Relaxed structures from a DFT study of Re at the coincidence interface of Mo(110) with Si-terminated 3C-SiC(111)

They can include metastable forms and reference structures, such as a clean host or a free molecule. Learned potentials proposed many of the starting structures, and made any amorphous part.

A periodic cell (C40Mo69ReSi40), relaxed in r2SCAN with the first 32 atoms held:
150
Lattice="-2.7286 7.7175 0 -10.9142 0 0 0.1092 -0.5503 23.1472" pbc="T T T"
Si -10.949 0.038 20.033
Si -5.492 0.038 20.033
Si -10.917 6.227 20.016
Si -5.46 6.227 20.016
Si -8.182 1.572 20.094
Si -2.725 1.572 20.094
Si -10.912 3.148 20.081
Si -5.455 3.148 20.081
Si -8.202 4.701 20.083
Si -2.745 4.701 20.083
C -7.278 0.025 20.551
C -1.821 0.025 20.551
C -10.006 4.699 20.576
C -4.549 4.699 20.576
C -12.711 6.24 20.667
C -7.254 6.24 20.667
C -10.028 1.592 20.796
C -4.571 1.592 20.796
C -7.26 3.145 20.77
C -1.803 3.145 20.77
Mo -10.318 -0.107 22.623
Mo -4.861 -0.107 22.623
Mo -8.581 2.448 22.64
Mo -3.124 2.448 22.64
Mo -12.339 5.031 22.587
Mo -6.882 5.031 22.587
Mo -7.63 -0.115 22.688
Mo -2.173 -0.115 22.688
Mo -11.343 2.441 22.689
Mo -5.886 2.441 22.689
Mo -9.587 5.02 22.696
Mo -4.13 5.02 22.696
Mo -9.608 1.707 1.723
Mo -6.87 1.723 1.687
Mo -4.151 1.708 1.723
Mo -1.414 1.723 1.687
Mo -10.549 4.273 1.676
Mo -7.817 4.292 1.716
Mo -5.093 4.273 1.676
Mo -2.359 4.292 1.715
Mo -11.458 6.844 1.719
Mo -6.002 6.843 1.719
Mo -8.698 6.861 1.727
Mo -3.241 6.861 1.727
Mo -10.54 0.422 3.934
Mo -5.083 0.422 3.935
Mo -11.445 2.994 3.934
Mo -8.708 2.994 3.923
Mo -5.989 2.994 3.936
Mo -3.254 2.995 3.922
Mo -12.341 5.561 3.934
Mo -9.62 5.575 3.949
Mo -6.884 5.561 3.935
Mo -4.165 5.577 3.949
Mo -7.806 0.416 3.95
Mo -2.35 0.418 3.951
Mo -9.644 1.711 6.149
Mo -11.454 6.854 6.146
Mo -6.901 1.712 6.159
Mo -4.188 1.715 6.155
Mo -1.445 1.711 6.15
Mo -10.507 4.261 6.157
Mo -7.805 4.264 6.173
Mo -5.058 4.265 6.155
Mo -2.348 4.266 6.163
Mo -8.707 6.843 6.153
Mo -3.253 6.844 6.153
Mo -5.995 6.854 6.151
Mo -10.605 0.402 8.421
Mo -7.914 0.439 8.356
Mo -5.142 0.394 8.425
Mo -2.443 0.458 8.368
Mo -11.392 2.969 8.412
Mo -5.955 2.958 8.436
Mo -3.273 2.989 8.418
Mo -12.284 5.467 8.394
Mo -6.825 5.469 8.403
Mo -9.564 5.615 8.408
Mo -4.105 5.614 8.412
Mo -8.704 2.989 8.458
Mo -1.655 -0.094 10.627
Mo -7.098 -0.035 10.617
Mo -9.943 1.636 10.624
Mo -4.529 1.651 10.626
Mo -1.889 3.215 10.625
Mo -10.164 4.605 10.611
Mo -4.763 4.618 10.604
Mo -12.912 6.286 10.63
Mo -7.488 6.256 10.639
Re -7.35 3.222 10.672
Si -8.219 1.605 12.514
Si -2.775 1.595 12.506
Si -10.99 3.139 12.524
Si -5.537 3.137 12.533
Si -8.262 4.68 12.523
Si -2.814 4.697 12.512
Si -10.972 6.233 12.501
Si -5.523 6.233 12.518
Si -10.952 0.068 12.554
Si -5.495 0.057 12.557
C -7.318 0.06 13.146
C -1.865 0.06 13.147
C -10.042 1.609 13.136
C -4.592 1.603 13.138
C -1.877 3.145 13.137
C -10.064 4.681 13.141
C -4.613 4.682 13.143
C -7.328 3.142 13.166
C -12.78 6.232 13.154
C -7.323 6.223 13.159
Si -7.314 0.053 15.039
Si -1.857 0.053 15.038
Si -10.039 1.601 15.036
Si -4.584 1.6 15.037
Si -1.862 3.139 15.031
Si -10.045 4.683 15.034
Si -4.589 4.683 15.037
Si -12.765 6.223 15.039
Si -7.309 6.221 15.045
Si -7.319 3.139 15.05
C -9.123 0.06 15.635
C -3.666 0.059 15.635
C -6.399 1.595 15.647
C -0.942 1.597 15.64
C -9.13 3.143 15.649
C -3.671 3.142 15.646
C -11.853 4.675 15.636
C -6.395 4.675 15.643
C -9.121 6.224 15.64
C -3.663 6.224 15.638
Si -9.112 0.054 17.538
Si -3.655 0.054 17.538
Si -11.844 4.676 17.539
Si -6.386 4.677 17.544
Si -9.117 6.219 17.547
Si -3.659 6.219 17.546
Si -6.393 1.596 17.556
Si -0.937 1.597 17.552
Si -9.122 3.143 17.56
Si -3.663 3.143 17.558
C -10.914 0.055 18.141
C -5.457 0.054 18.142
C -10.935 6.221 18.112
C -5.477 6.222 18.113
C -8.212 1.607 18.173
C -2.755 1.607 18.172
C -10.936 3.127 18.169
C -5.478 3.126 18.17
C -8.185 4.677 18.162
C -2.728 4.677 18.16

A slab (C40Mo69ReSi40, net moment 2 μB), relaxed in r2SCAN with the first 32 atoms held:
150
Lattice="-2.7286 7.7175 0 -10.9142 0 0 0 0 34.14" pbc="T T F"
Si -5.492 0.038 13.994
Si -0.035 0.038 13.994
Si -10.912 3.148 14.042
Si -5.455 3.148 14.042
Si -8.202 4.701 14.045
Si -2.745 4.701 14.045
Si -10.917 6.227 13.978
Si -5.46 6.227 13.978
Si -8.182 1.572 14.055
Si -2.725 1.572 14.055
C -7.278 0.025 14.513
C -1.821 0.025 14.513
C -10.006 4.699 14.537
C -4.549 4.699 14.537
C -12.711 6.24 14.628
C -7.254 6.24 14.628
C -7.26 3.145 14.731
C -1.803 3.145 14.731
C -10.028 1.592 14.758
C -4.571 1.592 14.758
Mo -12.339 5.031 16.548
Mo -6.882 5.031 16.548
Mo -11.343 2.441 16.65
Mo -8.581 2.448 16.601
Mo -5.886 2.441 16.65
Mo -3.124 2.448 16.601
Mo -13.046 7.61 16.584
Mo -10.358 7.602 16.65
Mo -7.589 7.61 16.584
Mo -4.901 7.602 16.65
Mo -9.587 5.02 16.657
Mo -4.13 5.02 16.657
Si -5.511 0.048 6.503
Si -0.054 0.048 6.503
Si -8.242 1.587 6.505
Si -2.785 1.587 6.505
Si -10.969 3.136 6.502
Si -5.512 3.136 6.502
Si -8.239 4.677 6.501
Si -2.781 4.677 6.501
Si -10.966 6.224 6.502
Si -5.509 6.224 6.502
C -7.318 0.047 7.099
C -1.861 0.047 7.099
C -10.051 1.594 7.1
C -4.594 1.594 7.1
C -7.324 3.131 7.097
C -1.867 3.131 7.097
C -10.049 4.68 7.096
C -4.592 4.68 7.096
C -12.776 6.221 7.095
C -7.318 6.221 7.095
Si -7.311 0.047 8.999
Si -1.854 0.047 8.999
Si -10.044 1.594 9.001
Si -4.587 1.594 9.001
Si -7.317 3.132 8.999
Si -1.86 3.132 8.999
Si -10.041 4.679 8.998
Si -4.584 4.679 8.998
Si -12.766 6.221 8.997
Si -7.309 6.221 8.997
C -9.122 0.054 9.606
C -3.665 0.054 9.606
C -6.401 1.59 9.62
C -0.944 1.59 9.62
C -9.128 3.137 9.621
C -3.671 3.137 9.62
C -11.852 4.671 9.607
C -6.395 4.671 9.606
C -9.117 6.221 9.612
C -3.66 6.221 9.612
Si -9.112 0.05 11.498
Si -3.654 0.05 11.498
Si -6.395 1.593 11.516
Si -0.937 1.593 11.516
Si -9.121 3.14 11.52
Si -3.664 3.14 11.52
Si -11.844 4.674 11.501
Si -6.387 4.675 11.501
Si -9.115 6.217 11.507
Si -3.658 6.217 11.507
C -10.913 0.052 12.111
C -5.456 0.053 12.111
C -8.213 1.604 12.144
C -2.756 1.604 12.143
C -10.936 3.124 12.139
C -5.479 3.124 12.139
C -8.185 4.675 12.132
C -2.728 4.674 12.132
C -10.934 6.219 12.082
C -5.477 6.219 12.082
Mo -9.497 1.16 18.833
Mo -6.762 1.179 18.796
Mo -4.042 1.159 18.833
Mo -1.302 1.176 18.793
Mo -10.442 3.724 18.787
Mo -7.707 3.746 18.821
Mo -4.987 3.726 18.782
Mo -2.249 3.745 18.821
Mo -11.347 6.299 18.825
Mo -8.593 6.312 18.836
Mo -5.893 6.299 18.827
Mo -3.132 6.312 18.839
Mo -8.605 2.449 21.037
Mo -11.334 2.451 21.038
Mo -5.874 2.451 21.037
Mo -3.148 2.45 21.012
Mo -12.23 5.015 21.047
Mo -6.784 5.02 21.028
Mo -13.149 7.593 21.027
Mo -7.703 7.6 21.041
Mo -9.513 5.035 21.054
Mo -4.053 5.028 21.051
Mo -10.425 7.584 21.06
Mo -4.968 7.59 21.058
Mo -1.327 1.165 23.247
Mo -6.787 1.146 23.274
Mo -9.515 1.163 23.28
Mo -4.066 1.154 23.272
Mo -10.418 3.748 23.283
Mo -7.694 3.732 23.276
Mo -4.966 3.732 23.251
Mo -2.227 3.749 23.273
Mo -11.334 6.317 23.287
Mo -8.607 6.292 23.282
Mo -5.884 6.31 23.255
Mo -3.142 6.307 23.26
Mo -8.6 2.443 25.482
Mo -5.892 2.446 25.492
Mo -11.318 2.453 25.5
Mo -3.138 2.46 25.486
Mo -12.243 5.036 25.544
Mo -9.527 5.022 25.529
Mo -6.797 5.029 25.511
Mo -4.072 5.023 25.486
Mo -13.143 7.587 25.513
Mo -10.407 7.591 25.53
Mo -7.704 7.572 25.53
Mo -4.958 7.592 25.477
Re -4.01 1.178 27.488
Mo -1.307 1.118 27.646
Mo -9.613 1.224 27.619
Mo -6.77 1.287 27.581
Mo -10.395 3.591 27.579
Mo -7.599 3.657 27.614
Mo -2.311 3.69 27.562
Mo -4.999 3.755 27.639
Mo -5.793 6.324 27.634
Mo -3.283 6.323 27.634

A slab (C40Mo69ReSi40, net moment 2 μB), relaxed in r2SCAN with the first 32 atoms held:
150
Lattice="-2.7286 7.7175 0 -10.9142 0 0 0 0 34.14" pbc="T T F"
Si -5.492 0.038 13.994
Si -0.035 0.038 13.994
Si -10.912 3.148 14.042
Si -5.455 3.148 14.042
Si -8.202 4.701 14.045
Si -2.745 4.701 14.045
Si -10.917 6.227 13.978
Si -5.46 6.227 13.978
Si -8.182 1.572 14.055
Si -2.725 1.572 14.055
C -7.278 0.025 14.513
C -1.821 0.025 14.513
C -10.006 4.699 14.537
C -4.549 4.699 14.537
C -12.711 6.24 14.628
C -7.254 6.24 14.628
C -7.26 3.145 14.731
C -1.803 3.145 14.731
C -10.028 1.592 14.758
C -4.571 1.592 14.758
Mo -12.339 5.031 16.548
Mo -6.882 5.031 16.548
Mo -11.343 2.441 16.65
Mo -8.581 2.448 16.601
Mo -5.886 2.441 16.65
Mo -3.124 2.448 16.601
Mo -13.046 7.61 16.584
Mo -10.358 7.602 16.65
Mo -7.589 7.61 16.584
Mo -4.901 7.602 16.65
Mo -9.587 5.02 16.657
Mo -4.13 5.02 16.657
Si -5.511 0.048 6.502
Si -0.054 0.048 6.502
Si -8.242 1.587 6.505
Si -2.785 1.587 6.505
Si -10.969 3.136 6.501
Si -5.512 3.136 6.501
Si -8.239 4.677 6.5
Si -2.781 4.677 6.5
Si -10.966 6.224 6.502
Si -5.509 6.224 6.502
C -7.318 0.047 7.099
C -1.861 0.047 7.099
C -10.051 1.594 7.099
C -4.594 1.594 7.099
C -7.324 3.131 7.096
C -1.866 3.131 7.096
C -10.049 4.68 7.095
C -4.592 4.68 7.095
C -12.775 6.221 7.094
C -7.318 6.221 7.094
Si -7.311 0.047 8.998
Si -1.854 0.047 8.998
Si -10.044 1.594 9.001
Si -4.587 1.594 9.001
Si -7.317 3.132 8.998
Si -1.86 3.132 8.998
Si -10.041 4.679 8.997
Si -4.584 4.679 8.997
Si -12.766 6.221 8.996
Si -7.309 6.221 8.996
C -9.122 0.054 9.605
C -3.665 0.054 9.605
C -6.401 1.59 9.619
C -0.944 1.59 9.619
C -9.128 3.137 9.62
C -3.671 3.137 9.62
C -11.852 4.671 9.606
C -6.395 4.671 9.606
C -9.117 6.221 9.611
C -3.66 6.221 9.611
Si -3.654 0.05 11.497
Si -9.112 0.05 11.498
Si -6.395 1.593 11.516
Si -0.937 1.593 11.516
Si -9.121 3.14 11.52
Si -3.664 3.14 11.52
Si -11.844 4.674 11.501
Si -6.387 4.675 11.5
Si -9.115 6.217 11.507
Si -3.658 6.217 11.507
C -10.913 0.052 12.111
C -5.456 0.053 12.111
C -8.213 1.604 12.143
C -2.756 1.604 12.143
C -10.936 3.124 12.139
C -5.48 3.124 12.139
C -8.185 4.675 12.132
C -2.728 4.674 12.132
C -10.934 6.219 12.082
C -5.477 6.219 12.082
Mo -9.497 1.16 18.833
Mo -6.761 1.179 18.795
Mo -4.04 1.16 18.833
Mo -1.302 1.176 18.792
Mo -10.441 3.724 18.786
Mo -7.707 3.747 18.82
Mo -4.987 3.727 18.783
Mo -2.249 3.745 18.822
Mo -11.347 6.298 18.823
Mo -8.592 6.313 18.837
Mo -5.893 6.299 18.828
Mo -3.132 6.312 18.839
Mo -11.333 2.45 21.038
Mo -3.146 2.45 21.014
Mo -8.604 2.45 21.037
Mo -5.871 2.454 21.033
Mo -12.23 5.013 21.043
Mo -6.785 5.024 21.032
Mo -13.149 7.593 21.025
Mo -7.704 7.602 21.043
Mo -9.513 5.035 21.052
Mo -4.053 5.029 21.052
Mo -10.423 7.585 21.058
Mo -4.968 7.591 21.06
Mo -6.791 1.147 23.274
Mo -9.515 1.164 23.273
Mo -4.067 1.154 23.275
Mo -1.325 1.165 23.252
Mo -7.697 3.737 23.278
Mo -4.965 3.729 23.253
Mo -2.227 3.745 23.277
Mo -10.417 3.753 23.286
Mo -11.336 6.313 23.276
Mo -8.606 6.298 23.286
Mo -5.884 6.312 23.257
Mo -3.137 6.302 23.257
Mo -8.606 2.449 25.471
Mo -5.89 2.439 25.491
Mo -3.141 2.449 25.51
Mo -11.311 2.458 25.495
Mo -6.803 5.024 25.506
Mo -4.064 5.022 25.477
Mo -9.533 5.06 25.547
Mo -13.125 7.585 25.499
Re -10.397 7.593 25.482
Mo -7.691 7.58 25.539
Mo -4.956 7.587 25.476
Mo -12.234 5.045 25.55
Mo -6.814 1.249 27.54
Mo -1.289 1.109 27.623
Mo -9.583 1.201 27.588
Mo -4.003 1.174 27.565
Mo -10.383 3.582 27.574
Mo -7.605 3.652 27.612
Mo -2.293 3.711 27.563
Mo -5.013 3.765 27.628
Mo -5.769 6.281 27.627
Mo -3.263 6.32 27.63

A slab (C40Mo69ReSi40, net moment 2 μB), relaxed in r2SCAN with the first 32 atoms held:
150
Lattice="-2.7286 7.7175 0 -10.9142 0 0 0 0 34.14" pbc="T T F"
Si -5.492 0.038 13.994
Si -0.035 0.038 13.994
Si -10.912 3.148 14.042
Si -5.455 3.148 14.042
Si -8.202 4.701 14.045
Si -2.745 4.701 14.045
Si -10.917 6.227 13.978
Si -5.46 6.227 13.978
Si -8.182 1.572 14.055
Si -2.725 1.572 14.055
C -7.278 0.025 14.513
C -1.821 0.025 14.513
C -10.006 4.699 14.537
C -4.549 4.699 14.537
C -12.711 6.24 14.628
C -7.254 6.24 14.628
C -7.26 3.145 14.731
C -1.803 3.145 14.731
C -10.028 1.592 14.758
C -4.571 1.592 14.758
Mo -12.339 5.031 16.548
Mo -6.882 5.031 16.548
Mo -11.343 2.441 16.65
Mo -8.581 2.448 16.601
Mo -5.886 2.441 16.65
Mo -3.124 2.448 16.601
Mo -13.046 7.61 16.584
Mo -10.358 7.602 16.65
Mo -7.589 7.61 16.584
Mo -4.901 7.602 16.65
Mo -9.587 5.02 16.657
Mo -4.13 5.02 16.657
Si -5.511 0.048 6.503
Si -0.054 0.048 6.503
Si -8.242 1.587 6.505
Si -2.785 1.587 6.505
Si -10.969 3.136 6.502
Si -5.512 3.136 6.502
Si -8.239 4.677 6.501
Si -2.781 4.677 6.501
Si -10.966 6.224 6.502
Si -5.509 6.224 6.502
C -7.318 0.047 7.099
C -1.861 0.047 7.099
C -10.051 1.594 7.1
C -4.594 1.594 7.099
C -7.324 3.131 7.096
C -1.867 3.131 7.096
C -10.049 4.68 7.096
C -4.592 4.68 7.096
C -12.776 6.221 7.095
C -7.318 6.221 7.095
Si -7.311 0.047 8.999
Si -1.854 0.047 8.999
Si -10.044 1.594 9.001
Si -4.587 1.594 9.001
Si -7.317 3.132 8.999
Si -1.86 3.132 8.999
Si -10.041 4.679 8.997
Si -4.584 4.679 8.997
Si -12.766 6.221 8.997
Si -7.309 6.221 8.997
C -9.122 0.054 9.606
C -3.665 0.054 9.606
C -6.401 1.59 9.62
C -0.944 1.59 9.62
C -9.128 3.137 9.62
C -3.671 3.137 9.62
C -11.852 4.671 9.606
C -6.395 4.671 9.606
C -9.117 6.221 9.612
C -3.66 6.221 9.612
Si -9.112 0.05 11.498
Si -3.654 0.05 11.498
Si -6.395 1.593 11.516
Si -0.937 1.593 11.516
Si -9.121 3.14 11.52
Si -3.664 3.14 11.52
Si -11.844 4.674 11.501
Si -6.387 4.675 11.501
Si -9.115 6.217 11.507
Si -3.658 6.217 11.507
C -10.913 0.052 12.111
C -5.456 0.053 12.111
C -8.213 1.604 12.144
C -2.756 1.604 12.143
C -10.936 3.124 12.139
C -5.48 3.124 12.139
C -8.185 4.675 12.132
C -2.728 4.674 12.132
C -10.934 6.219 12.082
C -5.477 6.219 12.082
Mo -9.496 1.16 18.834
Mo -6.761 1.178 18.796
Mo -4.041 1.16 18.834
Mo -1.303 1.177 18.793
Mo -10.442 3.725 18.786
Mo -7.707 3.745 18.82
Mo -4.987 3.726 18.782
Mo -2.249 3.745 18.822
Mo -11.346 6.298 18.824
Mo -8.592 6.313 18.836
Mo -5.893 6.299 18.826
Mo -3.131 6.312 18.839
Mo -8.605 2.448 21.033
Mo -11.335 2.451 21.037
Mo -5.873 2.451 21.038
Mo -3.149 2.452 21.016
Mo -12.229 5.016 21.046
Mo -6.783 5.022 21.028
Mo -13.148 7.593 21.026
Mo -7.701 7.6 21.041
Mo -9.511 5.034 21.053
Mo -4.053 5.029 21.052
Mo -10.42 7.583 21.063
Mo -4.967 7.594 21.056
Mo -1.327 1.167 23.248
Mo -6.784 1.147 23.278
Mo -9.513 1.166 23.273
Mo -4.068 1.154 23.278
Mo -7.691 3.736 23.271
Mo -4.969 3.736 23.258
Mo -2.23 3.746 23.275
Mo -10.418 3.751 23.28
Mo -11.329 6.316 23.288
Mo -8.599 6.294 23.288
Mo -5.881 6.312 23.25
Mo -3.139 6.306 23.255
Mo -5.892 2.449 25.491
Mo -3.148 2.447 25.508
Mo -11.317 2.457 25.493
Mo -8.601 2.457 25.467
Mo -12.248 5.034 25.54
Mo -9.513 5.029 25.523
Re -6.805 5.034 25.496
Mo -4.065 5.026 25.472
Mo -13.136 7.592 25.502
Mo -10.408 7.59 25.523
Mo -7.686 7.565 25.543
Mo -4.961 7.585 25.476
Mo -1.288 1.116 27.628
Mo -9.599 1.228 27.61
Mo -4.002 1.183 27.564
Mo -6.816 1.305 27.565
Mo -10.388 3.604 27.566
Mo -7.619 3.694 27.595
Mo -2.303 3.714 27.566
Mo -5.005 3.781 27.61
Mo -5.775 6.292 27.617
Mo -3.258 6.332 27.631

A slab (C40Mo70ReSi40, net moment 1 μB), relaxed in r2SCAN with the first 32 atoms held:
151
Lattice="-2.7286 7.7175 0 -10.9142 0 0 0 0 34.14" pbc="T T F"
Si -5.492 0.038 13.994
Si -0.035 0.038 13.994
Si -10.912 3.148 14.042
Si -5.455 3.148 14.042
Si -8.202 4.701 14.045
Si -2.745 4.701 14.045
Si -10.917 6.227 13.978
Si -5.46 6.227 13.978
Si -8.182 1.572 14.055
Si -2.725 1.572 14.055
C -7.278 0.025 14.513
C -1.821 0.025 14.513
C -10.006 4.699 14.537
C -4.549 4.699 14.537
C -12.711 6.24 14.628
C -7.254 6.24 14.628
C -7.26 3.145 14.731
C -1.803 3.145 14.731
C -10.028 1.592 14.758
C -4.571 1.592 14.758
Mo -12.339 5.031 16.548
Mo -6.882 5.031 16.548
Mo -11.343 2.441 16.65
Mo -8.581 2.448 16.601
Mo -5.886 2.441 16.65
Mo -3.124 2.448 16.601
Mo -13.046 7.61 16.584
Mo -10.358 7.602 16.65
Mo -7.589 7.61 16.584
Mo -4.901 7.602 16.65
Mo -9.587 5.02 16.657
Mo -4.13 5.02 16.657
Re -7.314 6.226 5.002
Si -5.495 0.028 6.515
Si -0.053 0.042 6.499
Si -8.241 1.593 6.504
Si -2.801 1.569 6.489
Si -10.972 3.131 6.497
Si -5.525 3.157 6.494
Si -8.224 4.705 6.513
Si -2.781 4.678 6.495
Si -10.942 6.222 6.486
Si -5.539 6.222 6.518
C -1.861 0.04 7.089
C -7.313 0.054 7.088
C -10.052 1.589 7.092
C -4.609 1.604 7.083
C -7.331 3.138 7.093
C -1.874 3.121 7.078
C -10.044 4.67 7.086
C -4.589 4.688 7.089
C -12.762 6.218 7.079
C -7.321 6.226 7.224
Si -7.308 0.047 8.996
Si -1.856 0.045 8.996
Si -10.044 1.593 8.996
Si -4.591 1.595 8.994
Si -7.317 3.136 8.999
Si -1.862 3.129 8.987
Si -10.038 4.677 8.995
Si -4.585 4.681 8.997
Si -12.762 6.22 8.987
Si -7.309 6.222 9.035
C -9.12 0.053 9.6
C -3.663 0.061 9.618
C -6.401 1.591 9.617
C -0.944 1.59 9.613
C -9.128 3.136 9.619
C -3.672 3.137 9.613
C -11.852 4.668 9.597
C -6.392 4.668 9.622
C -9.123 6.22 9.625
C -3.658 6.221 9.607
Si -9.112 0.05 11.495
Si -3.652 0.055 11.503
Si -6.394 1.592 11.515
Si -0.938 1.594 11.512
Si -9.12 3.14 11.519
Si -3.663 3.14 11.517
Si -11.845 4.673 11.496
Si -6.384 4.671 11.508
Si -9.12 6.217 11.513
Si -3.657 6.218 11.504
C -10.913 0.053 12.109
C -5.457 0.052 12.113
C -8.213 1.604 12.143
C -2.754 1.608 12.146
C -10.937 3.124 12.137
C -5.478 3.121 12.142
C -8.185 4.674 12.135
C -2.728 4.674 12.129
C -10.938 6.218 12.084
C -5.476 6.22 12.084
Mo -9.496 1.16 18.833
Mo -6.761 1.178 18.795
Mo -4.041 1.159 18.834
Mo -1.302 1.176 18.792
Mo -10.442 3.724 18.786
Mo -7.706 3.745 18.821
Mo -4.986 3.726 18.783
Mo -2.249 3.745 18.821
Mo -11.346 6.299 18.824
Mo -8.592 6.312 18.837
Mo -5.893 6.299 18.827
Mo -3.132 6.312 18.839
Mo -8.604 2.45 21.036
Mo -3.147 2.45 21.014
Mo -11.334 2.45 21.037
Mo -5.872 2.45 21.038
Mo -12.23 5.015 21.046
Mo -6.783 5.021 21.03
Mo -13.149 7.593 21.026
Mo -7.703 7.6 21.042
Mo -9.512 5.035 21.053
Mo -4.053 5.027 21.052
Mo -10.423 7.584 21.06
Mo -4.968 7.592 21.059
Mo -6.786 1.148 23.275
Mo -9.515 1.164 23.275
Mo -4.065 1.154 23.276
Mo -1.328 1.166 23.25
Mo -7.694 3.735 23.274
Mo -4.964 3.731 23.254
Mo -2.229 3.744 23.274
Mo -10.42 3.75 23.279
Mo -11.332 6.317 23.285
Mo -8.604 6.297 23.287
Mo -5.883 6.311 23.254
Mo -3.139 6.305 23.256
Mo -8.603 2.448 25.471
Mo -5.892 2.443 25.494
Mo -3.146 2.449 25.511
Mo -11.316 2.456 25.494
Mo -12.246 5.033 25.541
Mo -9.524 5.027 25.524
Mo -6.797 5.027 25.505
Mo -4.065 5.025 25.478
Mo -13.14 7.588 25.504
Mo -10.413 7.589 25.523
Mo -7.691 7.582 25.541
Mo -4.958 7.59 25.48
Mo -1.293 1.119 27.63
Mo -9.601 1.225 27.611
Mo -4.001 1.183 27.568
Mo -6.818 1.294 27.571
Mo -10.393 3.602 27.568
Mo -7.604 3.671 27.613
Mo -2.293 3.715 27.568
Mo -5.002 3.777 27.63
Mo -5.765 6.287 27.634
Mo -3.257 6.329 27.633

A slab (C40Mo69ReSi40, net moment 2 μB), relaxed in r2SCAN with the first 32 atoms held:
150
Lattice="-2.7286 7.7175 0 -10.9142 0 0 0 0 34.14" pbc="T T F"
Si -5.492 0.038 13.994
Si -0.035 0.038 13.994
Si -10.912 3.148 14.042
Si -5.455 3.148 14.042
Si -8.202 4.701 14.045
Si -2.745 4.701 14.045
Si -10.917 6.227 13.978
Si -5.46 6.227 13.978
Si -8.182 1.572 14.055
Si -2.725 1.572 14.055
C -7.278 0.025 14.513
C -1.821 0.025 14.513
C -10.006 4.699 14.537
C -4.549 4.699 14.537
C -12.711 6.24 14.628
C -7.254 6.24 14.628
C -7.26 3.145 14.731
C -1.803 3.145 14.731
C -10.028 1.592 14.758
C -4.571 1.592 14.758
Mo -12.339 5.031 16.548
Mo -6.882 5.031 16.548
Mo -11.343 2.441 16.65
Mo -8.581 2.448 16.601
Mo -5.886 2.441 16.65
Mo -3.124 2.448 16.601
Mo -13.046 7.61 16.584
Mo -10.358 7.602 16.65
Mo -7.589 7.61 16.584
Mo -4.901 7.602 16.65
Mo -9.587 5.02 16.657
Mo -4.13 5.02 16.657
Si -5.511 0.048 6.503
Si -0.054 0.048 6.503
Si -8.242 1.587 6.505
Si -2.785 1.587 6.505
Si -10.969 3.136 6.502
Si -5.512 3.136 6.502
Si -8.239 4.677 6.501
Si -2.782 4.677 6.501
Si -10.966 6.224 6.502
Si -5.509 6.224 6.502
C -7.318 0.047 7.099
C -1.861 0.047 7.099
C -10.051 1.593 7.1
C -4.594 1.593 7.1
C -7.324 3.131 7.097
C -1.867 3.131 7.097
C -10.049 4.68 7.096
C -4.592 4.68 7.096
C -12.776 6.221 7.095
C -7.318 6.221 7.095
Si -7.311 0.047 8.999
Si -1.854 0.047 8.999
Si -10.044 1.594 9.001
Si -4.587 1.594 9.001
Si -7.317 3.132 8.999
Si -1.86 3.132 8.999
Si -10.041 4.679 8.998
Si -4.584 4.679 8.998
Si -12.766 6.221 8.997
Si -7.309 6.221 8.997
C -9.122 0.053 9.606
C -3.665 0.053 9.606
C -6.401 1.59 9.62
C -0.944 1.59 9.62
C -9.128 3.137 9.621
C -3.671 3.137 9.621
C -11.852 4.671 9.607
C -6.395 4.671 9.607
C -9.118 6.221 9.612
C -3.66 6.221 9.612
Si -9.112 0.05 11.498
Si -3.655 0.05 11.498
Si -6.395 1.593 11.516
Si -0.937 1.593 11.516
Si -9.121 3.14 11.52
Si -3.664 3.14 11.52
Si -11.844 4.674 11.501
Si -6.387 4.674 11.501
Si -9.115 6.217 11.507
Si -3.658 6.217 11.507
C -10.913 0.052 12.111
C -5.456 0.052 12.111
C -8.213 1.604 12.144
C -2.756 1.604 12.144
C -10.937 3.124 12.139
C -5.48 3.124 12.139
C -8.185 4.675 12.132
C -2.728 4.674 12.132
C -10.934 6.219 12.082
C -5.477 6.219 12.082
Mo -9.499 1.157 18.832
Mo -6.764 1.176 18.795
Mo -4.044 1.156 18.832
Mo -1.305 1.173 18.792
Mo -10.444 3.721 18.786
Mo -7.709 3.742 18.821
Mo -4.988 3.723 18.782
Mo -2.251 3.742 18.82
Mo -11.349 6.295 18.825
Mo -8.594 6.309 18.838
Mo -5.895 6.295 18.826
Mo -3.135 6.31 18.838
Mo -11.339 2.448 21.037
Mo -8.608 2.445 21.036
Mo -5.875 2.444 21.037
Mo -3.151 2.446 21.012
Mo -12.233 5.014 21.041
Mo -6.784 5.015 21.031
Mo -13.155 7.591 21.027
Mo -7.707 7.592 21.037
Mo -9.515 5.03 21.052
Mo -4.055 5.022 21.052
Mo -10.427 7.58 21.059
Mo -4.973 7.588 21.059
Mo -6.789 1.142 23.273
Mo -9.521 1.16 23.275
Mo -4.069 1.152 23.278
Mo -1.336 1.165 23.252
Mo -10.426 3.747 23.277
Mo -7.696 3.729 23.273
Mo -4.964 3.723 23.256
Mo -2.233 3.737 23.276
Mo -11.337 6.312 23.282
Mo -8.607 6.294 23.284
Mo -5.885 6.306 23.254
Mo -3.145 6.3 23.256
Mo -8.607 2.443 25.462
Mo -5.891 2.438 25.494
Re -3.15 2.443 25.505
Mo -11.327 2.45 25.493
Mo -12.253 5.023 25.538
Mo -9.528 5.023 25.521
Mo -6.8 5.024 25.499
Mo -4.066 5.009 25.474
Mo -13.146 7.58 25.498
Mo -10.418 7.582 25.521
Mo -7.693 7.582 25.538
Mo -4.965 7.595 25.475
Mo -1.293 1.111 27.625
Mo -9.611 1.217 27.608
Mo -4.002 1.18 27.554
Mo -6.828 1.292 27.567
Mo -10.391 3.592 27.563
Mo -7.604 3.667 27.61
Mo -2.301 3.707 27.554
Mo -5.012 3.773 27.624
Mo -5.766 6.276 27.628
Mo -3.266 6.328 27.628
